Relaxed structures from a DFT study of the aqueous equilibrium [Cu(H2O)4]⁺ + SO3²⁻ ⇌ [Cu(SO3)(H2O)2]⁻ + 2 H2O; ligand, in any protonation state: sulfite

They can include metastable forms and fragments. Learned potentials proposed many of the starting structures.

A dissolved species (1 Cu, 2 H, 4 O and 1 S atoms, charge -1, singlet), relaxed in B3LYP-D4 in a continuum of water:
8
pbc="F F F"
Cu 0.344 -0.077 -0.284
O -2.353 1.314 -0.091
S -1.506 0.409 0.761
O -2.274 -0.851 1.053
O -1.198 1.106 2.057
O 1.975 -0.497 -1.262
H 2.256 -1.428 -1.221
H 2.757 0.025 -1.013

A dissolved species (1 Cu, 2 H, 4 O and 1 S atoms, charge -1, singlet), relaxed in B3LYP-D4 in a continuum of water:
8
pbc="F F F"
Cu -0.96 0.612 -0.131
O 1.37 -0.501 -1.837
S 1.01 -0.25 -0.437
O 0.971 -1.816 0.141
O 2.066 0.407 0.349
O -2.651 1.32 0.075
H 0.832 -1.803 1.107
H -2.637 2.031 0.733

A dissolved species (1 Cu, 2 H, 4 O and 1 S atoms, charge -1, singlet), relaxed in B3LYP-D4 in a continuum of water:
8
pbc="F F F"
Cu -0.182 0.411 -0.059
O 0.681 -2.058 1.493
S 0.34 -1.7 0.072
O -0.817 -2.547 -0.382
O 1.53 -1.989 -0.802
O -0.689 2.287 -0.198
H -0.119 2.828 -0.771
H -0.743 2.768 0.647

A dissolved species with 12 outer waters (1 Cu, 26 H, 16 O and 1 S atoms, charge -1, singlet), relaxed in B3LYP-D4 in a continuum of water:
44
pbc="F F F"
Cu 0.918 -0.911 -1.934
O -1.92 -0.26 -0.77
S -0.52 -0.585 -0.3
O -0.618 -1.781 0.621
O -0.048 0.598 0.546
O 2.873 -1.443 -2.157
H 3.26 -1.725 -1.28
H 3.443 -0.733 -2.492
O -2.9 2.406 -3.787
H -2.795 2.505 -2.803
H -2.179 2.93 -4.169
O 2.329 -0.211 3.422
H 3.074 -0.104 4.033
H 2.606 0.209 2.569
O -1.961 -1.403 2.999
H -1.546 -1.619 2.129
H -1.424 -0.631 3.292
O 3.725 -2.347 0.188
H 2.98 -2.411 0.848
H 4.447 -1.896 0.651
O 1.678 -2.526 1.954
H 0.858 -2.246 1.481
H 1.877 -1.792 2.575
O -4.396 -0.365 2.242
H -3.531 -0.742 2.543
H -5.003 -0.527 2.979
O -2.244 -0.287 -3.535
H -2.478 0.652 -3.726
H -2.18 -0.32 -2.551
O 2.683 0.755 0.89
H 1.711 0.701 0.715
H 3.056 0.004 0.401
O -2.63 2.42 -1.079
H -1.777 2.854 -0.855
H -2.434 1.466 -0.929
O -0.291 0.813 3.287
H 0.603 0.497 3.536
H -0.267 0.784 2.302
O -0.038 3.179 -0.332
H 0.03 2.235 -0.047
H 0.548 3.251 -1.1
O 0.34 -0.782 -3.968
H 0.774 -0.065 -4.455
H -0.63 -0.545 -3.93

A dissolved species with 12 outer waters (1 Cu, 30 H, 18 O and 1 S atoms, charge -1, singlet), relaxed in B3LYP-D4 in a continuum of water:
50
pbc="F F F"
Cu 0.282 -1.061 -0.582
O -2.747 -0.476 -1.181
S -1.566 0.127 -0.456
O -1.937 0.217 1.021
O -1.379 1.535 -0.975
O 2.017 -1.734 -1.214
H 1.888 -2.632 -1.637
H 2.361 -1.085 -1.891
O -0.043 -1.925 1.584
H 0.771 -1.575 2.04
H -0.753 -1.277 1.757
O 1.336 2.104 -1.164
H 1.62 1.907 -0.239
H 0.37 1.898 -1.164
O 1.355 -4.176 -1.996
H 2.002 -4.862 -1.774
H 0.654 -4.235 -1.292
O 2.677 0.32 -2.773
H 2.218 1.003 -2.219
H 3.61 0.582 -2.778
O -2.779 -3.177 -1.475
H -2.656 -3.344 -2.422
H -2.77 -2.19 -1.387
O 2.242 -0.919 2.621
H 2.194 -0.005 2.255
H 2.892 -1.38 2.04
O -0.591 -4.141 -0.099
H -1.389 -3.803 -0.577
H -0.386 -3.447 0.562
O -0.524 2.155 2.404
H -1.01 1.4 1.994
H -0.812 2.915 1.846
O -1.429 3.917 0.447
H -1.521 3.083 -0.069
H -0.635 4.344 0.057
O -5.194 0.833 -0.785
H -4.361 0.358 -1.002
H -5.008 1.185 0.111
O 1.944 1.61 1.497
H 1.054 1.86 1.877
H 2.568 2.261 1.853
O 3.857 -2.228 0.796
H 4.682 -1.763 0.589
H 3.259 -2.037 0.036
O 0.937 4.831 -0.803
H 1.608 5.153 -0.184
H 1.185 3.891 -0.981
O -4.169 1.656 1.736
H -4.563 1.188 2.487
H -3.357 1.137 1.512
